Relaxed point defects in OsGe2 (C2/m)

Each is one defect in a periodic cell, named by the atoms that it adds and removes. Nearby atoms may have rearranged, and its site needn't be the most stable one. Unless it was free, the lattice is the bulk crystal's, which may come from another functional.

Ga in place of one Os atom (GaGe40Os19), relaxed in LDA:
60
Lattice="0.749 7.6829 6.6538 -0.749 7.6829 -6.6538 -8.1837 -1.5366 6.6457" pbc="T T T"
Ge -3.803 7.689 -3.551
Ge -1.454 4.621 -3.126
Ge -1.493 7.679 -3.065
Os -0.639 3.087 -1.333
Os -0.63 6.141 -1.325
Os -5.102 7.701 -1.33
Os -0.625 9.224 -1.335
Os -0.637 12.291 -1.332
Ge -3.145 3.079 -0.747
Ge -3.141 6.153 -0.729
Ge -3.139 9.219 -0.747
Ge -1.328 1.599 0.713
Ge -5.708 6.145 0.657
Ge -1.319 10.742 0.743
Ge -1.397 13.745 0.676
Ge -1.319 4.632 0.754
Ge -1.318 7.693 0.762
Ge -5.786 9.235 0.767
Os -3.855 1.542 1.325
Os -3.824 4.59 1.331
Ga -8.195 5.977 1.285
Os -3.824 7.711 1.32
Os -3.834 10.761 1.335
Ge -3.017 3.046 3.115
Ge -3.025 6.163 3.106
Ge -7.503 7.665 3.114
Ge -3.017 9.227 3.122
Ge -7.481 10.768 3.102
Ge -3.034 12.302 3.107
Ge -7.444 4.552 3.227
Ge -5.172 1.555 3.538
Ge -0.683 3.077 3.522
Ge -5.118 4.604 3.535
Ge -5.163 7.69 3.53
Ge -5.157 10.745 3.522
Ge -0.698 6.16 3.551
Ge -0.691 9.217 3.561
Os -4.331 3.049 5.333
Os -4.35 6.155 5.313
Os -4.348 9.246 5.322
Os -4.326 12.281 5.308
Os 0.102 7.678 5.4
Ge -6.846 12.2 5.783
Ge -6.865 0.082 5.86
Ge -6.853 3.08 5.917
Ge -2.422 4.595 5.895
Ge -6.862 6.154 5.915
Ge -2.426 7.697 5.905
Ge -6.863 9.211 5.908
Ge -5.041 4.61 7.389
Ge -5.049 7.69 7.386
Ge -5.041 10.755 7.414
Os -7.552 1.582 7.973
Os -7.554 4.629 7.979
Os -3.121 6.145 7.985
Os -7.562 7.683 7.981
Os -7.555 10.787 7.972
Ge -6.759 6.153 9.774
Ge -6.747 9.233 9.756
Ge -4.42 6.153 10.202

Ga in place of one Ge atom (GaGe39Os20), relaxed in LDA:
60
Lattice="0.749 7.6829 6.6538 -0.749 7.6829 -6.6538 -8.1837 -1.5366 6.6457" pbc="T T T"
Ge -3.744 7.685 -3.568
Ge -1.441 4.63 -3.1
Ga -1.454 7.682 -3.101
Os -0.632 3.067 -1.33
Os -0.613 6.125 -1.298
Os -5.1 7.683 -1.327
Os -0.614 9.237 -1.298
Os -0.631 12.296 -1.329
Ge -3.141 6.151 -0.753
Ge -3.141 9.213 -0.752
Ge -3.145 3.07 -0.741
Ge -1.317 4.609 0.739
Ge -5.779 6.148 0.733
Ge -1.312 7.683 0.725
Ge -5.785 9.217 0.736
Ge -1.317 10.758 0.739
Ge -1.316 1.525 0.752
Ge -1.316 13.843 0.751
Os -3.848 1.542 1.316
Os -3.837 4.612 1.325
Os -8.28 6.147 1.28
Os -3.833 7.684 1.327
Os -3.837 10.755 1.324
Ge -3.025 3.074 3.102
Ge -7.518 4.637 3.107
Ge -3.028 6.146 3.109
Ge -7.519 7.656 3.107
Ge -3.024 9.217 3.107
Ge -7.493 10.747 3.109
Ge -3.021 12.295 3.099
Ge -5.153 1.528 3.535
Ge -5.177 4.607 3.536
Ge -0.698 6.143 3.539
Ge -5.178 7.682 3.535
Ge -0.695 9.223 3.538
Ge -5.161 10.756 3.535
Ge -0.695 3.051 3.554
Os -4.345 3.072 5.316
Os -4.35 6.145 5.314
Os 0.112 7.681 5.314
Os -4.349 9.217 5.314
Os -4.343 12.291 5.315
Ge -6.865 -0.002 5.9
Ge -6.861 3.068 5.912
Ge -2.397 4.611 5.912
Ge -6.869 6.145 5.913
Ge -2.399 7.681 5.909
Ge -6.862 9.221 5.912
Ge -6.864 12.294 5.9
Ge -5.041 4.609 7.386
Ge -5.043 7.684 7.385
Ge -5.04 10.761 7.387
Os -7.553 1.536 7.976
Os -7.547 4.609 7.992
Os -3.098 6.145 7.97
Os -7.548 7.687 7.991
Os -7.553 10.76 7.975
Ge -6.735 6.147 9.763
Ge -6.739 9.23 9.762
Ge -4.401 6.156 10.189
